Relaxed structures from a DFT study of interstitial H in amorphous In-Si oxide (In:Si = 5:1)

They can include metastable forms and reference structures, such as a clean host or a free molecule. Learned potentials proposed many of the starting structures, and made any amorphous part.

A periodic cell (HIn50O95Si10, charge +1), relaxed in r2SCAN:
156
Lattice="12.6906 0 0 0 12.6906 0 0 0 12.6906" pbc="T T T"
O 8.831 6.41 0.037
Si 6.417 10.358 0.15
In 3.112 11.877 0.056
O 7.534 11.54 0.237
In 8 4.284 0.335
O 5.705 1.94 0.431
O 11.759 10.438 0.379
O 9.129 9.283 0.508
O 10.009 3.582 0.642
In 10.88 8.349 0.567
O 3.149 1.168 0.706
In 1.706 2.848 0.711
O 11.809 6.514 0.74
Si 4.4 6.912 0.827
In 7.612 7.932 0.849
O 0.558 4.44 1.217
O 3.885 8.428 1.225
O 10.217 12.541 1.206
Si 2.575 9.341 1.276
In 1.232 6.392 1.371
O 5.914 6.739 1.412
In 12.328 12.421 1.391
O 3.349 5.95 1.618
O 6.478 9.607 1.597
O 0.49 1.55 1.891
In 11.279 4.634 1.907
O 1.307 8.546 1.932
O 2.763 10.833 1.897
O 8.135 1.239 2.065
O 7.151 4.315 2.188
In 4.385 1.824 2.28
Si 9.23 0.115 2.48
O 2.873 3.352 2.626
O 8.451 7.127 2.702
O 10.746 8.535 2.688
O 5.346 12.277 2.845
O 12.575 11.387 3.138
In 12.553 9.384 3.212
O 8.57 11.462 3.156
H 5.681 0.307 3.438
In 6.733 6.059 3.414
In 6.678 10.64 3.385
In 7.444 2.699 3.502
O 10.791 6.032 3.485
Si 9.871 7.381 3.481
In 3.261 5.259 3.623
O 10.198 0.487 3.745
In 1.293 2.366 3.71
O 12.133 3.657 3.679
O 1.354 6.199 3.699
O 4.792 9.849 3.832
In 3.435 11.505 3.781
O 2.971 0.941 3.937
O 5.599 1.907 3.98
O 9.211 3.519 4.108
O 5.168 4.936 4.257
In 10.819 2.251 4.52
O 3.685 7.56 4.483
O 6.354 7.927 4.628
Si 4.882 8.597 4.846
O 1.895 10.354 4.794
O 9.476 8.011 4.931
O 0.031 1.192 5.032
In 12.484 5.381 4.994
O 12.494 8.41 5.015
In 0.201 11.785 5.149
In 1.813 7.888 5.274
In 9.157 11.78 5.298
O 1.52 3.775 5.512
O 7.335 10.721 5.47
O 7.527 5.774 5.566
In 4.192 1.37 5.734
O 4.158 11.905 5.732
O 10.987 10.954 5.784
O 8.569 0.967 5.921
In 9.143 4.461 6.006
O 7.187 3.132 6.112
In 5.748 4.799 6.327
O 10.888 5.686 6.303
In 7.754 7.762 6.337
In 10.889 8.844 6.298
O 4.798 9.23 6.374
O 10.769 2.894 6.492
O 0.983 6.446 6.611
O 6.052 0.737 6.837
Si 7.387 1.66 6.796
In 0.574 2.216 6.806
O 4.059 5.952 6.844
In 2.731 10.688 6.835
O 4.391 3.171 6.9
In 5.841 11.22 6.885
O 2.482 1.348 7.105
O 0.892 11.628 7.116
O 2.384 8.679 7.202
In 2.242 4.92 7.269
O 9.266 8.523 7.579
In 10.156 1.673 8.044
O 6.422 7.536 7.98
In 4.276 7.718 7.957
O 0.325 3.964 8.066
O 9.02 4.658 8.117
O 9.827 12.281 8.107
O 11.852 9.42 8.157
In 11.828 11.594 8.234
O 12.205 1.135 8.275
O 8.008 1.85 8.338
In 11.066 5.078 8.333
O 4.025 11.514 8.332
Si 4.527 3.362 8.541
In 0.871 7.924 8.457
O 5.912 4.194 8.662
O 6.809 10.616 8.728
In 2.991 0.577 8.917
O 3.16 4.126 9.015
O 11.932 6.809 9.121
O 2.68 6.816 9.316
O 4.548 2.01 9.449
In 7.784 3.698 9.493
In 10.322 8.616 9.468
In 8.349 11.98 9.562
O 10.589 2.924 9.737
In 6.885 8.642 9.687
In 0.041 2.832 9.83
O 4.687 9.012 9.777
O 1.505 9.313 9.914
In 5.13 11.2 10.135
O 1.433 1.224 10.225
O 8.626 7.565 10.248
O 9.464 10.361 10.335
O 12.383 11.772 10.292
O 6.591 12.685 10.495
O 10.281 5.529 10.702
In 2.611 5.228 10.849
O 0.593 4.484 10.896
In 3.043 8.253 10.93
O 3.652 12.622 10.857
O 7.592 5.201 10.957
Si 0.38 0.32 11.095
Si 8.871 6.199 11.087
O 11.565 8.37 11.243
O 9.275 0.313 11.346
In 12.222 6.254 11.264
In 0.285 9.992 11.403
O 8.021 2.728 11.53
In 4.292 1.898 11.592
O 12.12 1.491 11.705
In 10.13 2.221 11.702
O 6.756 9.138 11.79
O 4.25 6.723 11.909
O 3.087 3.538 11.973
O 1.54 6.848 11.951
In 7.302 0.839 12.322
In 9.647 11.094 12.331
O 2.274 9.74 12.398
O 4.982 10.941 12.365
O 1.025 12.233 12.38

A periodic cell (HIn50O95Si10, charge +1), relaxed in HSE06:
156
Lattice="12.6906 0 0 0 12.6906 0 0 0 12.6906" pbc="T T T"
O 8.798 6.428 0.018
Si 6.414 10.363 0.138
In 3.121 11.889 0.065
O 7.524 11.546 0.222
In 8.033 4.303 0.313
O 5.697 1.916 0.421
O 11.765 10.419 0.374
In 10.875 8.345 0.545
O 9.132 9.28 0.508
O 10.027 3.594 0.627
O 3.157 1.175 0.729
In 1.722 2.856 0.749
O 11.819 6.525 0.715
Si 4.4 6.939 0.833
In 7.607 7.946 0.859
O 0.571 4.455 1.204
O 3.88 8.443 1.248
O 10.246 12.521 1.218
In 1.234 6.404 1.337
Si 2.573 9.355 1.28
O 5.906 6.763 1.429
In 12.348 12.419 1.403
O 3.343 5.969 1.607
O 6.481 9.627 1.591
O 0.521 1.538 1.908
In 11.301 4.635 1.881
O 1.307 8.551 1.931
O 2.772 10.843 1.902
O 8.162 1.243 2.022
O 7.18 4.337 2.161
In 4.384 1.818 2.298
Si 9.239 0.119 2.465
O 2.875 3.35 2.644
O 8.444 7.127 2.707
O 10.746 8.511 2.671
O 5.34 12.287 2.877
O 12.567 11.369 3.136
O 8.557 11.481 3.138
In 12.531 9.374 3.184
In 7.461 2.697 3.425
O 10.794 6.014 3.444
In 6.735 6.062 3.412
In 6.67 10.661 3.375
H 5.677 0.324 3.455
Si 9.876 7.359 3.471
In 3.266 5.273 3.591
O 10.174 0.508 3.745
In 1.305 2.345 3.729
O 12.137 3.635 3.654
O 1.364 6.188 3.701
In 3.445 11.504 3.803
O 4.81 9.851 3.854
O 3.004 0.952 3.964
O 5.634 1.921 3.951
O 9.195 3.476 4.13
O 5.159 4.962 4.243
In 10.833 2.25 4.52
O 3.673 7.585 4.51
O 6.346 7.906 4.668
O 1.908 10.416 4.815
O 9.5 7.975 4.928
Si 4.886 8.601 4.87
O 0.042 1.174 5.035
In 12.509 5.334 4.969
O 12.516 8.48 5.019
In 0.179 11.764 5.15
In 1.802 7.88 5.286
In 9.134 11.8 5.264
O 7.316 10.766 5.443
O 1.494 3.748 5.523
O 7.524 5.746 5.572
In 4.198 1.353 5.763
O 10.946 10.965 5.751
O 4.164 11.902 5.757
O 8.574 0.946 5.98
In 9.13 4.417 6.01
O 7.184 3.128 6.149
O 10.902 5.612 6.242
In 5.735 4.779 6.305
In 10.879 8.886 6.277
In 7.764 7.709 6.353
O 4.796 9.233 6.393
O 10.764 2.848 6.49
O 0.985 6.431 6.599
Si 7.386 1.657 6.821
In 0.575 2.183 6.817
In 2.712 10.707 6.849
O 6.052 0.734 6.851
O 4.395 3.16 6.908
O 4.059 5.933 6.85
In 5.843 11.212 6.885
O 2.485 1.34 7.128
O 0.858 11.615 7.111
O 2.37 8.69 7.2
In 2.238 4.907 7.252
O 9.281 8.492 7.557
In 4.268 7.708 7.948
O 6.411 7.541 7.982
In 10.152 1.664 8.057
O 0.319 3.94 8.062
O 9.074 4.644 8.113
O 11.831 9.43 8.152
O 9.852 12.286 8.172
O 12.207 1.137 8.292
In 11.111 5.093 8.263
In 11.838 11.603 8.271
O 8.01 1.861 8.357
O 3.991 11.529 8.355
Si 4.533 3.376 8.546
In 0.871 7.935 8.46
O 5.92 4.193 8.665
O 6.8 10.608 8.725
In 3 0.603 8.946
O 3.163 4.146 8.999
O 11.941 6.807 9.092
O 2.685 6.825 9.315
O 4.535 2.04 9.476
In 7.804 3.711 9.477
In 10.309 8.624 9.456
In 8.357 11.951 9.579
In 6.846 8.636 9.689
In 0.013 2.823 9.832
O 10.577 2.887 9.76
O 4.675 9.018 9.774
O 1.491 9.29 9.932
In 5.121 11.21 10.129
O 1.427 1.232 10.237
O 8.605 7.582 10.23
O 12.42 11.763 10.31
O 9.486 10.364 10.353
O 6.605 12.659 10.481
O 10.276 5.566 10.701
In 2.575 5.219 10.826
O 0.569 4.495 10.854
O 7.607 5.2 10.934
In 3.043 8.249 10.926
O 3.665 12.65 10.881
Si 0.388 0.324 11.113
Si 8.863 6.221 11.07
In 12.21 6.259 11.239
O 11.557 8.366 11.223
O 9.262 0.306 11.375
In 0.28 9.979 11.408
O 8.025 2.736 11.538
In 4.275 1.924 11.613
O 12.11 1.478 11.71
In 10.121 2.204 11.708
O 6.756 9.14 11.789
O 1.538 6.832 11.929
O 4.253 6.762 11.921
O 3.053 3.544 11.972
In 7.29 0.841 12.291
In 9.639 11.092 12.346
O 2.273 9.742 12.403
O 4.978 10.937 12.351
O 1.034 12.249 12.403

A periodic cell (In50O95Si10), relaxed in r2SCAN:
155
Lattice="12.6906 0 0 0 12.6906 0 0 0 12.6906" pbc="T T T"
O 8.819 6.407 0.061
Si 6.436 10.327 0.121
O 7.532 11.533 0.188
In 3.23 11.874 0.163
O 5.748 1.926 0.399
In 8.023 4.263 0.351
O 11.782 10.467 0.355
O 9.186 9.285 0.539
O 10.039 3.57 0.649
In 10.955 8.376 0.614
O 3.177 1.187 0.71
In 1.787 2.842 0.783
O 11.818 6.496 0.756
Si 4.414 6.948 0.877
In 7.654 7.956 0.91
O 0.584 4.416 1.234
O 10.249 12.591 1.18
O 3.845 8.435 1.315
Si 2.509 9.31 1.268
In 1.253 6.362 1.377
In 12.374 12.401 1.386
O 5.923 6.788 1.473
O 3.373 5.934 1.625
O 6.495 9.639 1.592
O 0.516 1.529 1.916
In 11.302 4.618 1.92
O 1.231 8.499 1.893
O 2.569 10.799 1.9
O 8.152 1.304 2.022
O 7.176 4.335 2.201
In 4.482 1.599 2.344
Si 9.237 0.171 2.433
O 4.989 12.218 2.463
O 2.924 3.285 2.662
O 8.5 7.113 2.727
O 10.807 8.53 2.734
O 8.521 11.525 3.056
In 6.518 10.977 3.234
O 12.481 11.375 3.155
In 12.626 9.378 3.302
In 6.756 6.073 3.436
In 7.418 2.705 3.513
O 10.834 6.018 3.503
Si 9.918 7.372 3.505
In 3.298 5.183 3.604
O 10.172 0.508 3.734
In 1.311 2.342 3.737
O 12.146 3.641 3.695
O 1.404 6.165 3.729
In 3.405 11.494 3.741
O 4.833 9.883 3.843
O 2.914 0.914 4.019
O 5.596 1.95 4.058
O 9.203 3.498 4.131
O 5.199 4.944 4.278
In 10.821 2.249 4.545
O 3.73 7.594 4.481
O 6.384 7.896 4.675
Si 4.938 8.625 4.842
O 1.855 10.342 4.759
In 12.506 5.365 5.011
O 9.514 7.979 4.96
O 0.008 1.192 5.062
O 12.528 8.354 5.074
In 0.172 11.795 5.147
In 9.128 11.775 5.204
In 1.865 7.826 5.292
O 7.26 10.86 5.341
O 1.529 3.752 5.534
O 7.554 5.742 5.583
In 4.223 1.352 5.729
O 10.95 10.943 5.746
O 4.157 11.884 5.716
O 8.612 0.938 5.992
In 9.157 4.431 6.035
O 7.216 3.117 6.166
In 5.765 4.781 6.338
O 10.912 5.653 6.321
In 10.899 8.86 6.313
In 7.784 7.714 6.356
O 4.837 9.234 6.383
O 10.771 2.884 6.522
O 1.013 6.418 6.647
Si 7.41 1.639 6.834
In 0.612 2.188 6.829
O 4.071 5.941 6.847
In 2.736 10.688 6.809
O 6.065 0.73 6.878
O 4.401 3.164 6.919
In 5.854 11.217 6.858
O 2.513 1.328 7.136
O 0.887 11.61 7.095
O 2.407 8.676 7.198
In 2.273 4.885 7.279
O 9.274 8.526 7.595
In 4.303 7.715 7.945
O 6.445 7.492 7.99
In 10.174 1.646 8.063
O 0.35 3.94 8.082
O 9.042 4.668 8.145
O 11.869 9.417 8.17
O 9.881 12.263 8.157
O 12.236 1.124 8.3
O 4.023 11.499 8.329
In 11.867 11.588 8.273
O 8.031 1.837 8.377
In 11.094 5.051 8.351
In 0.892 7.9 8.454
Si 4.551 3.352 8.558
O 5.931 4.19 8.679
O 6.831 10.582 8.7
In 3.035 0.569 8.949
O 3.18 4.109 9.033
O 11.932 6.806 9.131
O 2.703 6.798 9.323
O 4.582 2.005 9.472
In 7.809 3.695 9.509
In 10.351 8.593 9.485
In 8.37 11.935 9.553
In 6.908 8.617 9.684
In 0.061 2.807 9.847
O 10.615 2.91 9.752
O 4.715 8.987 9.756
O 1.529 9.288 9.899
In 5.137 11.179 10.114
O 8.652 7.546 10.249
O 1.483 1.237 10.251
O 9.499 10.34 10.349
O 12.47 11.767 10.305
O 6.613 12.651 10.453
O 10.288 5.518 10.738
In 2.6 5.215 10.849
O 0.585 4.484 10.884
In 3.076 8.242 10.925
O 3.687 12.609 10.897
O 7.598 5.195 10.973
Si 0.456 0.311 11.129
Si 8.877 6.194 11.115
O 9.292 0.299 11.331
In 12.223 6.247 11.285
O 11.602 8.365 11.27
In 0.331 9.985 11.401
O 8.068 2.726 11.525
In 4.295 1.907 11.614
O 12.154 1.457 11.72
In 10.165 2.192 11.721
O 6.819 9.101 11.788
O 3.101 3.557 11.985
O 1.558 6.819 11.957
O 4.288 6.787 11.957
In 7.311 0.833 12.264
O 4.984 10.835 12.299
In 9.668 11.093 12.339
O 2.289 9.689 12.38
O 1.11 12.222 12.402

A periodic cell (HIn50O95Si10, charge -1), relaxed in r2SCAN:
156
Lattice="12.6906 0 0 0 12.6906 0 0 0 12.6906" pbc="T T T"
Si 6.425 10.355 0.023
O 6.113 2.237 0.123
O 8.991 6.754 0.073
O 7.446 11.625 0.093
O 11.773 10.566 0.343
In 3.417 12.03 0.322
In 7.72 3.824 0.35
In 10.671 8.194 0.503
O 3.328 1.425 0.714
O 9.899 3.493 0.661
O 9.114 9.458 0.658
In 1.794 2.933 0.774
O 11.778 6.445 0.761
Si 4.374 6.976 0.873
In 7.59 8.044 0.973
O 10.229 0.007 1.201
O 0.513 4.409 1.278
O 3.824 8.465 1.31
Si 2.476 9.333 1.255
In 1.187 6.371 1.396
In 12.387 12.451 1.355
O 5.892 6.814 1.458
O 6.431 9.761 1.536
O 3.336 5.964 1.631
O 0.602 1.538 1.904
In 11.192 4.569 1.917
O 1.219 8.506 1.908
O 2.54 10.813 1.895
O 4.742 12.33 2.186
O 8.112 1.264 2.276
O 7.121 4.259 2.263
Si 9.27 0.162 2.525
In 4.261 1.71 2.571
O 10.729 8.454 2.624
O 2.84 3.375 2.74
O 8.451 7.095 2.719
In 6.443 11.259 3.013
In 12.461 9.401 3.141
O 8.611 11.44 3.071
O 12.544 11.401 3.117
In 6.736 6.052 3.425
O 10.78 5.984 3.498
Si 9.875 7.343 3.485
In 3.275 5.299 3.65
In 7.396 2.695 3.68
O 12.075 3.612 3.716
O 1.357 6.191 3.72
O 10.258 0.46 3.794
In 1.222 2.385 3.759
O 4.847 9.988 3.768
In 3.356 11.505 3.762
O 2.861 0.929 4.097
O 5.512 1.987 4.144
O 9.212 3.534 4.179
O 5.167 4.973 4.296
O 3.658 7.681 4.397
O 6.311 7.912 4.541
H 6.519 12.178 4.526
In 10.762 2.226 4.655
Si 4.902 8.689 4.723
O 1.876 10.38 4.824
O 9.519 7.988 4.924
In 12.503 5.364 4.985
O 12.487 8.421 4.956
O 0.001 1.192 5.117
In 0.128 11.769 5.137
In 9.086 11.643 5.21
In 1.807 7.964 5.251
O 1.503 3.768 5.557
O 7.542 5.847 5.579
O 10.961 10.885 5.7
In 4.266 1.355 5.83
O 4.18 11.899 5.753
O 7.672 10.274 5.913
O 8.609 0.861 5.962
In 9.146 4.552 6.037
O 7.228 3.096 6.099
In 5.795 4.895 6.349
O 10.952 5.671 6.32
In 7.724 8.037 6.253
In 10.909 8.831 6.301
O 4.824 9.263 6.285
O 10.733 2.926 6.608
O 1.002 6.493 6.612
In 5.963 11.163 6.73
Si 7.456 1.633 6.821
O 4.026 5.978 6.795
O 6.121 0.696 6.921
In 0.686 2.154 6.861
O 4.498 3.216 6.943
In 2.732 10.758 6.854
O 0.876 11.666 7.085
O 2.599 1.368 7.234
O 2.397 8.73 7.194
In 2.247 4.947 7.287
O 9.35 8.385 7.605
O 6.402 7.489 7.877
In 4.272 7.762 7.87
In 10.211 1.631 8.129
O 0.414 3.944 8.09
O 9.057 4.764 8.156
O 11.89 9.386 8.167
O 9.967 12.24 8.152
O 8.089 1.928 8.324
In 11.132 4.987 8.323
In 11.942 11.556 8.342
O 12.291 1.136 8.351
In 0.873 7.898 8.44
O 3.967 11.531 8.402
Si 4.62 3.46 8.565
O 5.978 4.349 8.684
O 6.805 10.438 8.689
O 3.218 4.16 9.029
In 3.191 0.664 9.062
O 11.942 6.739 9.158
O 2.662 6.807 9.293
In 8.439 11.697 9.434
O 4.723 2.138 9.507
In 7.852 3.806 9.501
In 10.348 8.467 9.465
O 10.718 2.959 9.744
In 6.862 8.486 9.651
O 4.686 8.935 9.722
In 0.141 2.788 9.845
O 1.473 9.273 9.902
In 5.152 11.128 10.066
O 8.589 7.404 10.19
O 6.693 12.568 10.181
O 1.581 1.267 10.303
O 12.609 11.77 10.349
O 9.605 10.257 10.368
In 2.601 5.274 10.836
O 10.265 5.477 10.838
O 0.624 4.435 10.94
In 3.039 8.268 10.912
O 3.905 0.089 11.013
Si 0.583 0.31 11.186
O 9.377 0.254 11.244
Si 8.88 6.188 11.245
O 8.221 2.667 11.257
O 7.607 5.159 11.266
In 12.216 6.19 11.303
O 11.564 8.322 11.289
In 0.296 9.937 11.445
In 4.396 2.112 11.652
In 10.244 2.188 11.701
O 6.852 9.107 11.744
O 12.218 1.424 11.751
In 7.351 0.81 11.876
O 4.253 6.817 11.95
O 3.161 3.706 12.034
O 1.519 6.814 11.966
O 4.94 10.76 12.2
O 2.236 9.656 12.372
In 9.715 11.146 12.358
O 1.275 12.296 12.47

A periodic cell (HIn50O95Si10, charge -1), relaxed in HSE06:
156
Lattice="12.6906 0 0 0 12.6906 0 0 0 12.6906" pbc="T T T"
Si 6.414 10.378 0.007
O 6.147 2.259 0.082
O 8.949 6.775 0.058
O 7.428 11.646 0.087
In 7.739 3.823 0.335
O 11.771 10.609 0.313
In 3.436 12.068 0.342
In 10.634 8.159 0.481
O 9.911 3.489 0.651
O 11.777 6.441 0.736
O 9.116 9.459 0.653
O 3.375 1.459 0.762
In 1.823 2.94 0.821
Si 4.367 6.992 0.869
In 7.572 8.069 0.975
O 10.236 0.007 1.214
O 0.529 4.419 1.262
O 3.817 8.472 1.318
Si 2.474 9.342 1.251
In 1.182 6.384 1.366
In 12.391 12.46 1.355
O 5.883 6.831 1.458
O 6.423 9.783 1.518
O 3.328 5.976 1.621
O 0.64 1.526 1.921
In 11.213 4.561 1.887
O 1.219 8.514 1.909
O 2.567 10.818 1.889
O 4.742 12.334 2.227
O 8.117 1.274 2.276
O 7.142 4.262 2.25
Si 9.269 0.174 2.523
In 4.253 1.702 2.632
O 10.728 8.431 2.6
O 8.441 7.103 2.713
O 2.836 3.375 2.78
In 6.438 11.258 3.007
In 12.438 9.393 3.115
O 12.55 11.386 3.104
O 8.594 11.46 3.065
In 6.737 6.048 3.413
O 10.778 5.965 3.453
Si 9.876 7.322 3.468
In 3.272 5.317 3.626
In 7.401 2.696 3.662
O 12.08 3.591 3.692
O 1.358 6.186 3.719
O 10.246 0.469 3.797
In 1.228 2.365 3.78
O 4.865 9.983 3.79
In 3.371 11.491 3.787
O 2.885 0.921 4.141
O 5.529 1.994 4.165
O 9.205 3.506 4.201
O 5.154 4.998 4.279
O 3.643 7.696 4.417
In 10.775 2.224 4.649
O 6.304 7.888 4.553
H 6.521 12.14 4.552
Si 4.905 8.679 4.738
O 1.892 10.421 4.848
O 9.542 7.954 4.915
In 12.522 5.327 4.957
O 12.504 8.475 4.953
O 0.014 1.179 5.12
In 0.119 11.754 5.127
In 9.078 11.639 5.185
In 1.8 7.976 5.265
O 1.48 3.757 5.569
O 7.537 5.819 5.584
O 10.943 10.887 5.66
O 4.194 11.881 5.805
In 4.286 1.334 5.869
O 7.71 10.243 5.905
O 8.601 0.817 5.987
In 9.136 4.515 6.044
O 7.235 3.075 6.109
In 5.784 4.875 6.323
O 10.966 5.606 6.265
In 7.737 8.006 6.252
In 10.904 8.863 6.283
O 4.84 9.251 6.294
O 10.728 2.881 6.601
O 1.007 6.495 6.609
In 6.005 11.134 6.678
Si 7.462 1.614 6.829
O 4.036 5.965 6.811
O 6.13 0.675 6.934
In 0.695 2.132 6.868
O 4.515 3.208 6.949
In 2.711 10.781 6.888
O 0.842 11.66 7.072
O 2.398 8.743 7.196
O 2.608 1.377 7.259
In 2.245 4.948 7.275
O 9.376 8.352 7.581
O 6.406 7.514 7.878
In 4.276 7.759 7.864
In 10.218 1.626 8.142
O 0.41 3.931 8.084
O 9.109 4.732 8.155
O 11.878 9.398 8.16
O 9.99 12.243 8.202
O 8.101 1.923 8.325
In 11.173 5.005 8.264
O 12.301 1.141 8.358
In 0.872 7.904 8.434
In 11.957 11.565 8.37
O 3.827 11.54 8.506
Si 4.632 3.477 8.566
O 6 4.344 8.679
O 6.781 10.453 8.665
O 3.229 4.184 9.011
In 3.177 0.71 9.109
O 11.936 6.748 9.134
O 2.657 6.812 9.293
In 8.436 11.681 9.43
O 4.712 2.172 9.528
In 7.874 3.804 9.491
In 10.337 8.472 9.45
In 6.839 8.506 9.647
O 4.675 8.937 9.715
In 0.122 2.786 9.843
O 10.721 2.92 9.769
O 1.445 9.241 9.918
In 5.134 11.148 10.053
O 8.565 7.418 10.177
O 6.7 12.547 10.173
O 1.561 1.292 10.329
O 9.587 10.248 10.366
O 12.653 11.766 10.358
In 2.568 5.267 10.816
O 10.255 5.513 10.843
O 0.598 4.456 10.889
In 3.031 8.264 10.902
O 3.927 0.154 11.058
Si 0.589 0.312 11.21
O 8.24 2.667 11.244
Si 8.863 6.205 11.23
O 9.366 0.242 11.262
O 7.615 5.15 11.255
In 12.204 6.2 11.278
O 11.543 8.326 11.286
In 0.286 9.926 11.45
In 4.406 2.155 11.678
In 10.242 2.162 11.707
O 6.842 9.132 11.734
In 7.348 0.816 11.841
O 12.2 1.388 11.783
O 3.122 3.706 12.026
O 1.508 6.798 11.95
O 4.244 6.839 11.953
O 4.929 10.784 12.186
O 2.214 9.634 12.37
In 9.713 11.146 12.361
O 1.303 12.319 12.489

A periodic cell (HIn50O95Si10, charge +1), relaxed in r2SCAN:
156
Lattice="12.6906 0 0 0 12.6906 0 0 0 12.6906" pbc="T T T"
Si 6.396 10.317 0.135
In 3.136 11.84 0.122
O 7.489 11.524 0.19
In 8.039 4.356 0.269
O 5.733 1.908 0.444
In 10.783 8.217 0.516
O 9.12 9.31 0.519
O 3.16 1.143 0.733
O 10.005 3.576 0.67
O 11.823 6.452 0.713
O 12.012 10.093 0.696
In 1.838 2.883 0.82
Si 4.426 6.878 0.833
In 7.605 7.946 0.913
O 3.968 8.401 1.248
O 10.318 12.356 1.162
O 0.615 4.432 1.256
Si 2.638 9.288 1.318
In 1.246 6.39 1.375
O 5.943 6.685 1.413
In 12.412 12.495 1.46
O 3.37 5.925 1.63
O 6.476 9.631 1.609
O 8.246 1.158 1.866
In 11.335 4.587 1.921
O 2.745 10.787 1.933
O 0.574 1.59 1.965
O 1.43 8.46 2.031
O 7.234 4.335 2.135
In 4.472 1.598 2.337
Si 9.304 0.027 2.392
O 10.665 8.445 2.639
O 2.967 3.312 2.697
O 8.444 7.036 2.704
O 5.161 12.338 2.743
In 12.439 9.453 2.868
O 8.566 11.451 3.099
In 7.683 2.64 3.227
O 12.626 11.436 3.175
In 6.568 10.89 3.3
In 6.739 6.013 3.443
O 10.806 5.969 3.492
Si 9.866 7.303 3.481
In 3.255 5.269 3.647
O 10.21 0.499 3.655
O 12.177 3.619 3.706
O 1.35 6.174 3.71
In 1.367 2.367 3.797
In 3.474 11.514 3.803
O 5.709 2.354 3.898
O 4.836 9.847 3.853
H 5.444 3.33 4.027
O 3.043 0.988 4.088
O 9.289 3.452 4.126
O 5.171 4.85 4.295
In 10.9 2.185 4.549
O 3.676 7.563 4.5
O 6.337 7.83 4.661
Si 4.904 8.582 4.848
O 12.488 8.631 4.836
O 9.486 7.933 4.931
O 1.981 10.393 4.858
In 12.496 5.348 5.006
O 0.077 1.14 5.078
In 1.752 7.988 5.17
In 0.222 11.69 5.189
In 9.132 11.789 5.25
O 7.299 10.796 5.39
O 1.515 3.775 5.581
O 7.551 5.721 5.577
O 10.949 10.998 5.775
O 4.179 11.881 5.789
O 8.585 0.976 5.91
In 4.115 1.301 5.922
In 9.15 4.386 6.028
O 7.227 3.155 6.246
In 10.906 8.891 6.208
O 10.883 5.616 6.308
In 7.78 7.714 6.334
In 5.787 4.795 6.422
O 4.84 9.209 6.384
O 10.825 2.824 6.522
O 0.955 6.507 6.553
O 6.072 0.732 6.829
Si 7.413 1.647 6.819
In 0.534 2.223 6.849
O 4.422 3.137 6.937
O 4.069 5.916 6.856
In 2.748 10.674 6.88
In 5.868 11.193 6.87
O 2.43 1.363 7.238
O 2.395 8.66 7.176
O 0.894 11.6 7.171
In 2.202 4.988 7.311
O 9.289 8.557 7.522
In 4.279 7.705 7.929
O 6.437 7.482 7.975
In 10.184 1.664 8.107
O 0.314 3.979 8.116
O 9.048 4.584 8.149
O 11.865 9.417 8.102
O 9.864 12.28 8.142
In 11.852 11.587 8.307
O 12.237 1.125 8.365
O 8.03 1.775 8.378
In 11.078 5.081 8.351
In 0.876 7.958 8.439
O 3.995 11.528 8.377
Si 4.499 3.335 8.58
O 5.883 4.175 8.738
O 6.802 10.6 8.714
In 2.919 0.54 9.023
O 3.132 4.113 9.023
O 11.961 6.813 9.111
O 2.669 6.797 9.296
In 10.338 8.636 9.409
O 4.504 1.986 9.489
In 7.774 3.672 9.512
In 8.323 12.001 9.517
In 6.875 8.625 9.675
O 10.631 2.895 9.805
O 4.691 8.985 9.752
In 0.07 2.813 9.878
O 1.489 9.302 9.953
In 5.115 11.19 10.135
O 8.645 7.57 10.164
O 9.425 10.357 10.298
O 1.379 1.178 10.352
O 12.334 11.692 10.405
O 6.57 12.684 10.462
O 10.299 5.539 10.675
O 0.612 4.468 10.934
In 2.627 5.218 10.864
In 3.058 8.236 10.921
O 3.641 12.601 10.919
O 7.619 5.238 10.963
Si 8.901 6.242 11.045
Si 0.327 0.254 11.199
In 12.249 6.257 11.237
O 11.519 8.379 11.216
O 9.243 0.309 11.346
O 8.03 2.746 11.512
In 0.322 9.902 11.535
In 4.296 1.878 11.634
In 10.129 2.2 11.739
O 6.761 9.084 11.796
O 12.061 1.377 11.865
O 4.254 6.695 11.914
O 1.547 6.851 11.947
O 3.132 3.546 11.996
In 7.291 0.836 12.279
O 4.963 10.869 12.325
In 9.544 11.069 12.272
O 2.336 9.673 12.434
O 1.011 12.138 12.456
O 8.894 6.51 12.682
